Relaxed point defects in AlAgO2 (P63/mmc)

Each is one defect in a periodic cell, named by the atoms that it adds and removes. Nearby atoms may have rearranged, and its site needn't be the most stable one. Unless it was free, the lattice is the bulk crystal's, which may come from another functional.

O in place of one Al atom (Ag24Al23O49, charge -3), loosely relaxed in r2SCAN:
96
Lattice="8.6396 4.9881 0 0 9.9761 0 0 0 12.2603" pbc="T T T"
Al 1.411 2.438 0.014
Al 4.315 2.491 0.021
Al 0.004 5.003 0.017
Al 2.861 4.989 0.029
Al 1.415 7.527 0.02
Al 4.301 7.499 0.031
Al 2.824 9.983 0.022
Al 5.75 9.998 0.029
Al 7.242 12.537 -0.001
Al 5.735 4.967 0.121
Al 7.22 7.524 0.126
O 2.898 1.68 1.005
O 7.02 4.066 1.03
O 1.441 4.179 0.978
O 4.273 4.158 1
O 2.875 6.636 0.976
O 5.695 6.696 1.043
O 8.636 6.865 1.045
O 1.608 9.047 1.023
O 4.334 9.163 0.979
O 7.181 9.197 0.996
O 5.747 11.635 0.976
O 8.637 11.623 0.998
Ag 0.01 1.661 3.046
Ag 1.446 9.143 3.035
Ag 7.21 14.128 3.034
Ag 1.441 4.15 3.067
Ag 4.319 4.155 3.084
Ag 0.004 6.651 3.075
Ag 2.871 6.655 3.069
Ag 5.746 6.662 3.092
Ag 7.205 9.15 3.082
Ag 4.314 9.154 3.071
Ag 2.884 11.636 3.082
Ag 5.768 11.642 3.065
O 0.034 1.669 5.148
O 7.211 14.103 5.142
O 4.322 4.147 5.2
O 1.459 4.152 5.203
O 0.016 6.628 5.196
O 2.888 6.64 5.205
O 5.737 6.664 5.168
O 1.462 9.134 5.163
O 4.334 9.143 5.206
O 7.21 9.147 5.199
O 2.907 11.637 5.203
O 5.772 11.624 5.2
Al 1.457 2.485 6.143
Al 5.76 4.976 6.095
Al 1.451 7.475 6.14
Al 7.211 7.49 6.096
Al 0.021 9.965 6.07
Al 2.891 9.971 6.145
Al 7.216 12.46 6.135
Al 0.018 4.979 6.158
Al 2.891 4.981 6.164
Al 4.328 7.477 6.155
Al 5.772 9.97 6.163
Al 4.337 12.46 6.16
O 7.193 5.828 6.929
O 0.011 3.306 7.085
O 2.896 3.316 7.11
O 1.454 5.812 7.109
O 4.343 5.811 7.103
O 0.013 8.319 7.06
O 2.888 8.308 7.094
O 5.779 8.298 7.104
O 1.441 10.792 7.068
O 4.335 10.798 7.11
O 7.216 10.799 7.106
O 5.784 13.302 7.08
Ag 7.351 5.715 8.915
Ag 0.008 3.286 9.229
Ag 1.466 5.792 9.245
Ag 0.05 8.243 9.199
Ag 2.907 8.297 9.222
Ag 1.5 10.796 9.215
Ag 4.349 10.795 9.247
Ag 7.217 10.788 9.246
Ag 5.797 13.307 9.23
Ag 2.902 3.313 9.252
Ag 4.378 5.801 9.258
Ag 5.804 8.267 9.259
O 7.887 5.29 10.763
O 0.035 7.964 11.208
O 1.727 10.957 11.229
O 5.733 3.336 11.328
O 2.902 3.362 11.347
O 1.462 5.766 11.334
O 2.903 8.306 11.308
O 8.621 8.329 11.325
O 4.366 10.818 11.338
O 7.177 10.772 11.341
O 4.277 5.828 11.359
O 6.818 6.05 11.392
O 5.739 8.349 11.36

O in place of one Al atom (Ag24Al23O49, charge -2, atomic moments summing to 0.9 μB), loosely relaxed in r2SCAN:
96
Lattice="8.6396 4.9881 0 0 9.9761 0 0 0 12.2603" pbc="T T T"
Al 1.416 2.439 0.008
Al 0.006 5.005 0.014
Al 2.857 4.993 0.02
Al 1.427 7.538 0.039
Al 4.309 7.495 0.024
Al 2.833 9.979 0.013
Al 5.758 9.992 0.019
Al 4.309 12.46 0.013
Al 7.217 12.526 0.032
Al 5.705 4.943 0.144
Al 7.233 7.533 0.144
O 2.897 1.674 0.988
O 0.007 1.879 1.046
O 4.253 4.145 0.998
O 7.001 4.059 1.049
O 1.438 4.186 0.961
O 2.885 6.633 0.969
O 5.717 6.677 1.021
O 1.617 9.055 1.026
O 4.346 9.154 0.963
O 7.187 9.204 0.992
O 5.742 11.627 0.969
O 8.639 11.634 0.989
Ag 1.446 9.147 3.042
Ag 0.012 1.664 3.054
Ag 1.438 4.155 3.062
Ag 4.311 4.152 3.089
Ag 0.004 6.656 3.076
Ag 2.873 6.654 3.068
Ag 5.752 6.657 3.088
Ag 4.316 9.151 3.063
Ag 7.202 9.156 3.085
Ag 2.881 11.636 3.076
Ag 5.762 11.643 3.067
Ag 7.205 14.129 3.056
O 0.024 1.67 5.157
O 4.32 4.149 5.205
O 1.45 4.153 5.202
O 0.009 6.635 5.198
O 2.884 6.641 5.202
O 5.737 6.663 5.171
O 1.454 9.138 5.168
O 4.329 9.145 5.201
O 7.206 9.148 5.201
O 2.896 11.637 5.202
O 5.766 11.631 5.204
O 7.204 14.11 5.159
Al 1.45 2.488 6.14
Al 5.754 4.981 6.103
Al 1.447 7.477 6.137
Al 7.203 7.491 6.101
Al 0.014 9.969 6.074
Al 2.886 9.972 6.141
Al 7.209 12.462 6.138
Al 0.012 4.982 6.155
Al 2.885 4.983 6.159
Al 4.322 7.481 6.15
Al 5.765 9.973 6.158
Al 4.329 12.462 6.159
O 7.189 5.83 6.957
O 0.004 3.307 7.094
O 2.888 3.318 7.113
O 1.449 5.814 7.11
O 4.336 5.816 7.107
O 0.008 8.322 7.07
O 2.883 8.311 7.094
O 5.771 8.301 7.105
O 1.431 10.794 7.08
O 4.327 10.801 7.111
O 7.21 10.801 7.11
O 5.778 13.306 7.095
Ag 7.351 5.71 8.951
Ag 0.008 3.291 9.222
Ag 2.903 3.316 9.24
Ag 1.472 5.78 9.233
Ag 4.375 5.8 9.248
Ag 0.061 8.202 9.184
Ag 2.915 8.295 9.215
Ag 5.8 8.268 9.245
Ag 1.525 10.802 9.202
Ag 4.353 10.796 9.234
Ag 7.209 10.779 9.237
Ag 5.787 13.299 9.227
O 7.947 5.267 10.803
O 0.014 8.061 11.237
O 1.725 10.95 11.214
O 5.737 3.338 11.32
O 2.9 3.366 11.329
O 1.448 5.806 11.322
O 2.906 8.301 11.298
O 5.769 8.318 11.348
O 8.621 8.323 11.311
O 4.374 10.81 11.321
O 7.194 10.792 11.331
O 4.303 5.819 11.352
O 6.902 5.979 11.425

Ag in place of one O atom (Ag25Al24O47, charge +1), loosely relaxed in r2SCAN:
96
Lattice="8.6396 4.9881 0 0 9.9761 0 0 0 12.2603" pbc="T T T"
Al 5.761 5.047 0.012
Al 0.001 9.92 0.003
Al 2.881 10.034 0.011
O 2.913 1.752 0.898
O 1.468 4.23 0.9
O 4.324 4.22 0.932
O 7.188 4.178 0.942
O 0 6.69 0.94
O 2.881 6.702 0.928
O 5.728 6.738 0.901
O 1.452 9.164 0.941
O 4.318 9.209 0.931
O 7.173 9.218 0.898
O 5.761 11.69 0.929
Ag 0.006 2.388 1.681
Ag 2.764 1.652 3.049
Ag 4.298 4.13 3.047
Ag 2.977 6.592 3.041
Ag 4.343 9.122 3.049
Ag 5.668 11.578 3.043
Ag 1.474 4.199 3.097
Ag 5.876 6.632 3.052
Ag 1.578 8.924 3.059
Ag 7.165 9.182 3.094
Ag 8.637 11.604 3.057
Ag 7.063 13.924 3.061
Ag 0.002 0.945 3.538
O 4.315 4.141 5.148
O 2.884 6.638 5.142
O 5.754 11.626 5.144
O 2.851 1.645 5.184
O 1.428 4.143 5.196
O 5.786 6.633 5.186
O 1.429 9.146 5.201
O 4.322 9.129 5.151
O 7.209 9.131 5.196
O 8.638 11.637 5.164
O 7.209 14.135 5.203
O 8.638 6.657 5.437
Al 2.878 4.982 6.108
Al 5.754 4.973 6.133
Al 1.444 7.476 6.118
Al 4.323 7.464 6.1
Al 2.884 9.961 6.132
Al 5.76 9.97 6.109
Al 8.638 9.977 6.137
Al 4.315 12.452 6.099
Al 7.193 12.464 6.119
Al 1.446 2.493 6.199
Al 7.191 7.481 6.201
Al -0.001 9.965 6.275
O 2.893 3.323 7.064
O 1.448 5.827 7.065
O 4.308 5.805 7.059
O 2.895 8.289 7.065
O 5.746 8.311 7.067
O 4.329 10.794 7.059
O 7.19 10.815 7.066
O 5.742 13.278 7.066
O 8.639 13.274 7.103
O 0 3.376 7.15
O 7.149 5.785 7.171
O 1.49 10.773 7.169
Ag 2.905 3.366 9.13
Ag 5.734 8.354 9.133
Ag 5.764 3.349 9.17
Ag -0.001 3.358 9.22
Ag 1.446 5.847 9.162
Ag 4.325 5.85 9.161
Ag -0.001 8.318 9.192
Ag 2.874 8.337 9.169
Ag 4.314 10.838 9.16
Ag 7.193 10.835 9.163
Ag 1.442 0.847 9.257
Ag 7.199 5.837 9.258
O 2.962 3.432 11.222
O 5.681 8.418 11.223
O 0.002 3.32 11.346
O 5.783 3.395 11.284
O 1.444 5.867 11.272
O 4.341 5.891 11.275
O 0.001 8.338 11.29
O 2.859 8.382 11.284
O 4.302 10.878 11.274
O 7.199 10.856 11.272
O 1.376 0.914 11.39
O 7.266 5.902 11.391
Al 1.611 2.614 12.067
Al 7.031 7.602 12.073
Al 4.364 2.564 12.233
Al 0.001 5.067 12.232
Al 2.912 5.076 12.22
Al 1.443 7.518 12.235
Al 4.279 7.553 12.234
Al 5.73 10.064 12.22
Al 7.199 12.507 12.236

Ag in place of one O atom (Ag25Al24O47, charge +3), loosely relaxed in r2SCAN:
96
Lattice="8.6396 4.9881 0 0 9.9761 0 0 0 12.2603" pbc="T T T"
Al 5.756 5.01 0.012
Al 8.619 9.972 0.004
O 2.826 1.694 0.932
O 1.442 4.123 0.925
O 7.243 4.182 0.916
O 2.862 6.656 0.947
O 5.766 6.694 0.932
O 7.157 9.138 0.903
O 1.392 9.155 0.919
O 4.286 9.165 0.946
O 8.624 11.629 0.945
O 5.743 11.66 0.944
O 4.324 4.177 0.954
Ag 0.594 1.146 1.862
Ag 1.434 4.135 3.035
Ag 5.614 6.662 3.042
Ag 6.972 9.526 2.987
Ag 2.927 1.694 3.108
Ag 4.306 4.194 3.06
Ag 7.275 4.29 3.051
Ag 2.844 6.598 3.058
Ag 0.003 6.685 3.056
Ag 1.5 9.002 3.134
Ag 4.261 9.166 3.063
Ag 5.733 11.839 3.056
Ag 8.063 7.383 3.599
O 1.44 4.11 5.142
O 4.332 4.133 5.139
O 0.019 6.632 5.139
O 2.897 6.623 5.142
O 7.225 9.111 5.147
O 5.775 11.623 5.135
O 5.797 6.627 5.16
O 1.468 9.12 5.205
O 4.339 9.118 5.155
O 2.894 11.605 5.189
O 7.228 14.132 5.152
O 0.056 1.595 5.352
Al 0.016 4.97 6.113
Al 2.895 4.966 6.101
Al 5.774 4.958 6.116
Al 1.465 7.45 6.12
Al 4.338 7.452 6.108
Al 2.909 9.943 6.146
Al 5.778 9.954 6.104
Al 4.342 12.441 6.114
Al 7.212 12.446 6.094
Al 1.475 2.459 6.181
Al 0.027 9.927 6.175
Al 7.217 7.441 6.257
O 7.213 10.786 7.046
O 0.019 3.335 7.118
O 2.905 3.312 7.053
O 1.458 5.79 7.051
O 4.334 5.792 7.054
O 7.187 5.766 7.129
O 0.01 8.269 7.055
O 2.912 8.27 7.075
O 5.773 8.292 7.066
O 1.495 10.758 7.14
O 4.356 10.782 7.069
O 5.776 13.275 7.051
Ag 2.914 3.338 9.124
Ag 5.725 8.326 9.139
Ag 8.637 13.251 9.117
Ag 1.446 5.793 9.162
Ag 4.327 5.82 9.166
Ag 7.194 5.817 9.221
Ag 2.867 8.3 9.174
Ag 8.636 8.305 9.223
Ag 1.442 10.801 9.218
Ag 4.316 10.812 9.172
Ag 7.191 10.789 9.154
Ag 5.776 13.298 9.164
O 2.972 3.389 11.232
O 5.65 8.371 11.237
O 8.629 13.178 11.218
O 5.793 3.362 11.3
O 1.43 5.77 11.295
O 4.34 5.853 11.301
O 2.822 8.329 11.3
O 4.271 10.849 11.301
O 7.176 10.781 11.286
O 1.345 0.884 11.384
O 7.261 5.89 11.388
O 8.62 8.217 11.403
Al 1.593 2.619 12.047
Al 8.6 14.765 11.993
Al 7.014 7.593 12.107
Al 4.357 2.532 12.233
Al 2.908 5.025 12.239
Al 1.429 7.424 12.23
Al 4.265 7.509 12.24
Al 2.874 9.977 12.248
Al 5.707 10.013 12.228
Al 7.18 12.426 12.238

Ag in place of one O atom (Ag25Al24O47, charge -1), loosely relaxed in r2SCAN:
96
Lattice="8.6396 4.9881 0 0 9.9761 0 0 0 12.2603" pbc="T T T"
O 7.206 9.12 0.747
O 1.495 4.141 0.865
O 4.348 4.13 0.928
O 0.021 6.603 0.906
O 2.901 6.609 0.918
O 5.75 6.626 0.879
O 1.485 9.061 0.922
O 4.342 9.112 0.906
O 2.943 11.612 0.916
O 5.786 11.605 0.904
O 7.21 14.065 0.922
Ag 0.104 1.469 1.808
Ag 6.885 9.66 2.845
Ag 1.48 4.291 3.01
Ag 4.299 4.278 3.044
Ag 0 6.724 3.046
Ag 2.882 6.719 3.035
Ag 5.766 6.754 3.041
Ag 4.241 9.206 3.048
Ag 5.612 11.896 3.04
Ag 2.734 1.732 3.062
Ag 7.231 4.299 3.062
Ag 1.399 9.2 3.06
Ag 8.167 7.724 3.773
O 2.872 6.631 5.144
O 1.427 4.128 5.211
O 4.309 4.146 5.153
O 7.198 4.162 5.183
O 5.764 6.634 5.225
O 1.437 9.133 5.173
O 4.32 9.124 5.173
O 2.867 11.621 5.185
O 5.755 11.637 5.159
O 8.634 11.632 5.169
O 7.204 9.111 5.314
O 0.021 1.598 5.434
Al 2.866 4.967 6.11
Al 5.746 4.973 6.127
Al 1.438 7.466 6.102
Al 4.312 7.457 6.112
Al 2.888 9.95 6.123
Al 5.763 9.961 6.116
Al 4.32 12.449 6.106
Al 7.19 12.464 6.104
Al 1.454 2.456 6.208
Al 0.005 9.94 6.183
Al 8.631 9.968 6.152
Al 7.188 7.448 6.297
O 2.898 3.306 7.075
O 1.439 5.818 7.064
O 4.286 5.792 7.067
O 2.877 8.277 7.052
O 5.718 8.292 7.117
O 1.505 10.741 7.141
O 4.335 10.79 7.056
O 7.19 10.833 7.082
O 5.745 13.287 7.058
O 8.638 13.276 7.064
O 0.023 3.34 7.176
O 7.147 5.76 7.161
Ag 0.023 3.294 9.231
Ag 2.905 3.299 9.163
Ag 1.451 5.797 9.159
Ag 4.32 5.789 9.165
Ag 7.197 5.78 9.234
Ag 0.011 8.284 9.159
Ag 2.882 8.283 9.16
Ag 5.743 8.29 9.169
Ag 1.478 10.76 9.217
Ag 4.33 10.783 9.157
Ag 7.207 10.796 9.155
Ag 5.77 13.279 9.165
O 5.726 8.272 11.226
O 7.226 10.8 11.231
O 0.057 3.214 11.304
O 2.954 3.294 11.259
O 1.466 5.779 11.258
O 4.341 5.777 11.268
O 7.263 5.793 11.329
O 0.027 8.246 11.268
O 2.889 8.274 11.276
O 1.451 10.773 11.32
O 4.338 10.777 11.267
O 5.792 13.282 11.278
Al 1.548 2.487 12.172
Al 0.026 4.942 12.21
Al 2.918 4.959 12.216
Al 1.468 7.418 12.228
Al 4.321 7.447 12.219
Al 7.152 7.484 12.162
Al 0.032 9.852 12.158
Al 2.913 9.933 12.249
Al 5.773 9.948 12.177
Al 4.372 12.439 12.227
Al 7.22 12.417 12.227
Al 5.782 4.956 12.252

Ag in place of one O atom (Ag25Al24O47, charge +2, atomic moments summing to 0.8 μB), loosely relaxed in r2SCAN:
96
Lattice="8.6396 4.9881 0 0 9.9761 0 0 0 12.2603" pbc="T T T"
Al 5.757 4.998 0.009
Al 8.63 9.972 0.006
O 2.868 1.686 0.917
O 1.464 4.15 0.919
O 4.326 4.168 0.942
O 2.87 6.655 0.938
O 5.749 6.677 0.934
O 1.415 9.132 0.904
O 4.297 9.159 0.938
O 7.162 9.158 0.913
O 8.633 11.633 0.934
O 5.749 11.653 0.935
O 7.231 14.125 0.9
Ag 0.543 1.166 1.779
Ag 1.426 4.151 3.045
Ag 6.994 9.5 3.015
Ag 8.637 11.685 3.049
Ag 5.714 11.827 3.046
Ag 2.89 1.694 3.095
Ag 4.295 4.192 3.053
Ag 7.261 4.292 3.051
Ag 2.84 6.615 3.051
Ag 5.61 6.661 3.054
Ag 1.485 9.042 3.114
Ag 4.269 9.171 3.057
Ag 8.094 7.32 3.569
O 4.326 4.138 5.142
O 0.013 6.635 5.14
O 2.892 6.628 5.143
O 5.769 11.626 5.134
O 1.434 4.116 5.164
O 5.791 6.632 5.18
O 1.46 9.129 5.198
O 4.337 9.122 5.156
O 7.221 9.112 5.17
O 2.883 11.611 5.189
O 7.22 14.138 5.164
O 0.039 1.612 5.386
Al 0.011 4.974 6.122
Al 2.887 4.968 6.102
Al 5.767 4.964 6.121
Al 1.459 7.457 6.112
Al 4.334 7.455 6.111
Al 2.904 9.949 6.139
Al 5.777 9.957 6.107
Al 4.335 12.446 6.108
Al 7.207 12.454 6.091
Al 1.465 2.466 6.192
Al 0.019 9.938 6.179
Al 7.212 7.449 6.263
O 0.014 3.347 7.143
O 2.903 3.313 7.061
O 1.454 5.803 7.054
O 4.321 5.794 7.059
O 7.174 5.768 7.146
O 0.008 8.276 7.053
O 2.906 8.275 7.068
O 5.764 8.298 7.082
O 1.498 10.757 7.144
O 4.352 10.786 7.063
O 7.208 10.799 7.051
O 5.767 13.276 7.051
Ag 2.909 3.333 9.134
Ag 0.001 8.269 9.116
Ag 1.446 5.798 9.161
Ag 4.325 5.818 9.167
Ag 7.194 5.817 9.231
Ag 2.874 8.3 9.166
Ag 5.736 8.322 9.16
Ag 8.637 8.306 9.243
Ag 1.448 10.8 9.218
Ag 4.322 10.807 9.163
Ag 7.195 10.793 9.157
Ag 5.772 13.296 9.158
O 2.958 3.374 11.237
O 8.636 13.187 11.214
O 5.786 3.35 11.282
O 1.436 5.781 11.283
O 4.34 5.841 11.291
O 2.846 8.322 11.283
O 5.687 8.35 11.257
O 4.291 10.831 11.283
O 7.189 10.783 11.279
O 1.365 0.872 11.364
O 7.254 5.878 11.378
O 8.626 8.226 11.402
Al 8.602 14.775 12.004
Al 1.58 2.605 12.087
Al 4.358 2.518 12.226
Al 2.908 5.02 12.235
Al 1.442 7.429 12.223
Al 4.281 7.498 12.236
Al 7.053 7.57 12.173
Al 2.886 9.972 12.238
Al 5.725 10.004 12.226
Al 7.182 12.426 12.232

Ag in place of one Al atom (Ag25Al23O48, charge -2), loosely relaxed in r2SCAN:
96
Lattice="8.6396 4.9881 0 0 9.9761 0 0 0 12.2603" pbc="T T T"
Al 1.452 2.516 -0.001
Al 0.002 4.99 0.002
Al 2.876 4.99 0.001
Al 5.732 4.989 0.006
Al 4.318 7.481 0.001
Al 7.185 7.503 0.005
Al 5.756 9.976 0.001
Al 7.187 12.447 0.004
Al 4.318 12.467 0.001
O 4.271 4.152 0.95
O 4.359 9.137 0.949
O 7.179 9.186 0.95
O 2.891 1.671 0.974
O 1.456 4.2 0.952
O 2.903 6.619 0.951
O 5.743 6.66 0.98
O 5.73 11.6 0.951
O 8.637 11.622 0.978
O 0 2.001 1.066
O 6.904 3.985 1.067
O 1.726 8.978 1.058
Ag 0.001 1.682 3.083
Ag 2.876 1.662 3.062
Ag 1.442 4.161 3.052
Ag 4.318 4.157 3.052
Ag 2.88 6.649 3.051
Ag 5.763 6.648 3.067
Ag 1.454 9.137 3.075
Ag 4.321 9.146 3.05
Ag 7.198 9.149 3.052
Ag 5.759 11.638 3.051
Ag 8.638 11.643 3.063
Ag 7.184 14.122 3.081
O 2.881 1.663 5.181
O 1.44 4.156 5.18
O 4.322 4.159 5.18
O 7.203 4.161 5.185
O 8.638 6.646 5.185
O 0 6.65 5.181
O 2.881 6.65 5.178
O 5.761 6.651 5.185
O 1.436 9.147 5.178
O 4.321 9.145 5.178
O 7.2 9.144 5.18
O 5.762 11.64 5.182
Al 1.439 2.494 6.13
Al 4.32 2.496 6.131
Al 0 4.988 6.131
Al 2.881 4.987 6.131
Al 5.76 4.988 6.135
Al 1.44 7.483 6.128
Al 4.32 7.483 6.131
Al 7.2 7.484 6.134
Al 0.001 9.976 6.13
Al 2.879 9.975 6.127
Al 5.762 9.976 6.131
Al 7.201 12.472 6.132
O 0.001 3.326 7.083
O 2.879 3.324 7.082
O 1.441 5.821 7.08
O 4.32 5.82 7.084
O 7.205 5.818 7.08
O 0.003 8.319 7.077
O 2.88 8.314 7.079
O 5.759 8.314 7.085
O 1.436 10.804 7.074
O 4.318 10.807 7.078
O 7.201 10.81 7.083
O 5.761 13.301 7.083
Ag 1.455 0.842 9.178
Ag 0.001 3.322 9.2
Ag 2.881 3.328 9.211
Ag 1.44 5.819 9.208
Ag 4.315 5.819 9.212
Ag 7.184 5.827 9.182
Ag 2.875 8.315 9.196
Ag 5.757 8.316 9.212
Ag 4.32 10.807 9.208
Ag 7.198 10.804 9.212
Ag 5.763 13.302 9.201
Ag 8.638 13.282 9.18
O 1.736 1.006 11.191
O 6.902 5.989 11.199
O 8.636 12.958 11.192
O 5.745 3.316 11.293
O 2.91 3.366 11.313
O 1.458 5.779 11.307
O 4.273 5.825 11.312
O 2.892 8.305 11.283
O 5.73 8.349 11.312
O 8.638 8.33 11.29
O 4.364 10.81 11.308
O 7.18 10.76 11.314
Ag 8.637 4.987 12.245
Al 1.447 7.46 12.257
Al 2.901 9.978 12.255

Ag in place of one Al atom (Ag25Al23O48, charge -1, atomic moments summing to 1 μB), relaxed in r2SCAN:
96
Lattice="8.6396 4.9881 0 0 9.9761 0 0 0 12.2603" pbc="T T T"
Al 4.319 2.495 0
Al 2.876 4.995 0.001
Al 5.714 4.972 0.046
Ag 8.638 4.988 0.001
Al 4.318 7.483 0.001
Al 7.186 7.512 0.012
Al 5.761 9.969 0.001
Al 8.638 9.975 0
Al 7.164 12.437 0.034
O 1.446 4.189 0.946
O 4.337 9.136 0.943
O 2.89 1.668 0.954
O 0.019 1.908 1.015
O 4.256 4.153 0.968
O 0.001 6.638 0.974
O 2.889 6.641 0.952
O 5.749 6.659 0.984
O 1.633 9.05 0.992
O 7.188 9.167 0.96
O 5.72 11.586 0.962
O 6.897 13.954 1.096
Ag -0.001 1.676 3.074
Ag 2.878 1.662 3.053
Ag 7.17 4.14 3.112
Ag 1.439 4.16 3.052
Ag 4.311 4.155 3.067
Ag 2.879 6.649 3.059
Ag 5.76 6.649 3.078
Ag 1.445 9.141 3.063
Ag 4.319 9.143 3.05
Ag 7.197 9.147 3.064
Ag 5.753 11.633 3.063
Ag 8.637 11.64 3.07
O 2.881 1.664 5.168
O 1.439 4.157 5.173
O 4.323 4.158 5.186
O 7.202 4.161 5.2
O 2.881 6.649 5.177
O 5.76 6.649 5.188
O 8.634 6.648 5.178
O 1.436 9.143 5.172
O 4.322 9.143 5.172
O 7.198 9.146 5.182
O 5.763 11.643 5.182
O 8.637 11.64 5.182
Al 0 0.001 6.131
Al 1.44 2.494 6.121
Al 4.319 2.493 6.131
Al 0 4.989 6.131
Al 2.88 4.987 6.131
Al 5.759 4.989 6.144
Al 1.44 7.481 6.127
Al 4.32 7.482 6.131
Al 7.199 7.483 6.135
Al 2.881 9.977 6.117
Al 5.759 9.979 6.131
Al 7.2 12.47 6.141
O 0.002 3.325 7.078
O 2.876 3.322 7.078
O 5.758 3.325 7.092
O 1.441 5.819 7.081
O 4.318 5.821 7.09
O 7.204 5.822 7.091
O 0.006 8.317 7.083
O 2.879 8.316 7.072
O 5.758 8.316 7.084
O 1.437 10.804 7.062
O 4.316 10.806 7.077
O 7.201 10.807 7.089
Ag 1.468 0.849 9.15
Ag 0.001 3.324 9.191
Ag 2.885 3.332 9.198
Ag 5.76 3.326 9.208
Ag 1.442 5.817 9.198
Ag 4.319 5.821 9.211
Ag 7.193 5.824 9.199
Ag 2.878 8.316 9.183
Ag 5.759 8.315 9.203
Ag 4.327 10.81 9.195
Ag 7.199 10.804 9.21
Ag 8.639 13.289 9.187
O 1.74 1.01 11.166
O 8.618 13.056 11.246
O 5.748 3.32 11.306
O 2.916 3.378 11.299
O 1.448 5.797 11.303
O 4.3 5.829 11.319
O 7.003 5.915 11.27
O 2.888 8.305 11.276
O 5.748 8.322 11.309
O 8.636 8.326 11.285
O 4.381 10.812 11.295
O 7.191 10.776 11.315
Al 1.473 2.528 12.227
Al 1.451 7.453 12.249
Al 2.923 9.992 12.215

Al in place of one O atom (Ag24Al25O47, charge +1), loosely relaxed in r2SCAN:
96
Lattice="8.6396 4.9881 0 0 9.9761 0 0 0 12.2603" pbc="T T T"
Al 5.758 5.017 0.024
Al 2.869 9.999 0.026
O 7.255 9.144 0.73
O 1.34 4.153 0.837
O 8.631 11.627 0.823
O 2.879 1.719 0.934
O 7.204 4.163 0.947
O 2.859 6.656 0.937
O 5.759 6.715 0.915
O 4.319 9.175 0.946
O 5.766 11.652 0.919
O 4.309 4.194 0.957
O 1.424 9.141 0.95
Al 8.546 8.672 1.867
Ag 0.021 1.579 2.944
Ag 8.637 11.508 3.028
Ag 2.839 1.701 3.068
Ag 4.418 4.219 3.07
Ag 2.931 6.714 3.059
Ag 5.842 6.725 3.058
Ag 1.409 9.107 3.069
Ag 4.248 9.183 3.068
Ag 5.709 11.724 3.056
Ag 7.246 14.108 3.069
Ag 1.714 4.297 3.307
Ag 6.932 9.356 3.404
O 0.01 1.617 5.208
O 4.319 4.115 5.166
O 0.007 6.603 5.21
O 2.881 6.597 5.164
O 5.768 6.616 5.175
O 1.453 9.106 5.16
O 4.34 9.104 5.174
O 2.892 11.6 5.177
O 5.771 11.585 5.18
O 7.202 14.096 5.163
O 1.443 4.1 5.358
O 7.214 9.083 5.432
Al 5.765 4.946 6.121
Al 1.438 7.448 6.114
Al 4.318 7.431 6.123
Al 0.01 9.949 6.12
Al 2.89 9.93 6.124
Al 4.337 12.421 6.126
Al 7.214 12.438 6.117
Al 1.445 2.428 6.169
Al 0.011 4.949 6.217
Al 2.889 4.936 6.184
Al 7.216 7.415 6.181
Al 5.766 9.925 6.211
O 2.934 3.257 7.113
O 1.459 5.815 7.112
O 4.322 5.769 7.079
O 7.19 5.76 7.093
O 5.709 8.233 7.127
O 0.009 8.298 7.064
O 2.881 8.269 7.065
O 1.467 10.746 7.095
O 4.328 10.759 7.09
O 7.203 10.819 7.126
O 5.769 13.266 7.07
O 0.027 3.243 7.17
Ag 0.001 8.309 9.145
Ag 0.007 3.282 9.19
Ag 2.905 3.322 9.174
Ag 5.763 3.329 9.177
Ag 1.464 5.825 9.155
Ag 4.331 5.814 9.182
Ag 7.202 5.797 9.203
Ag 2.871 8.314 9.177
Ag 5.723 8.306 9.164
Ag 1.439 10.787 9.212
Ag 4.301 10.807 9.186
Ag 7.178 10.822 9.154
O 1.485 5.839 11.229
O 5.673 8.366 11.24
O 7.142 10.849 11.211
O 0.013 3.256 11.264
O 2.93 3.382 11.275
O 5.764 3.375 11.304
O 4.34 5.854 11.301
O 2.854 8.351 11.307
O 4.278 10.845 11.298
O 8.634 13.302 11.251
O 1.365 0.872 11.396
O 7.266 5.856 11.377
Al 8.627 10.076 11.973
Al 1.552 2.539 12.118
Al 7.065 7.531 12.055
Al 2.909 5.033 12.224
Al 1.434 7.494 12.233
Al 4.281 7.514 12.249
Al 5.715 10.024 12.213
Al 7.188 12.487 12.228
Al 8.635 14.863 12.219
Al 4.344 2.528 12.252
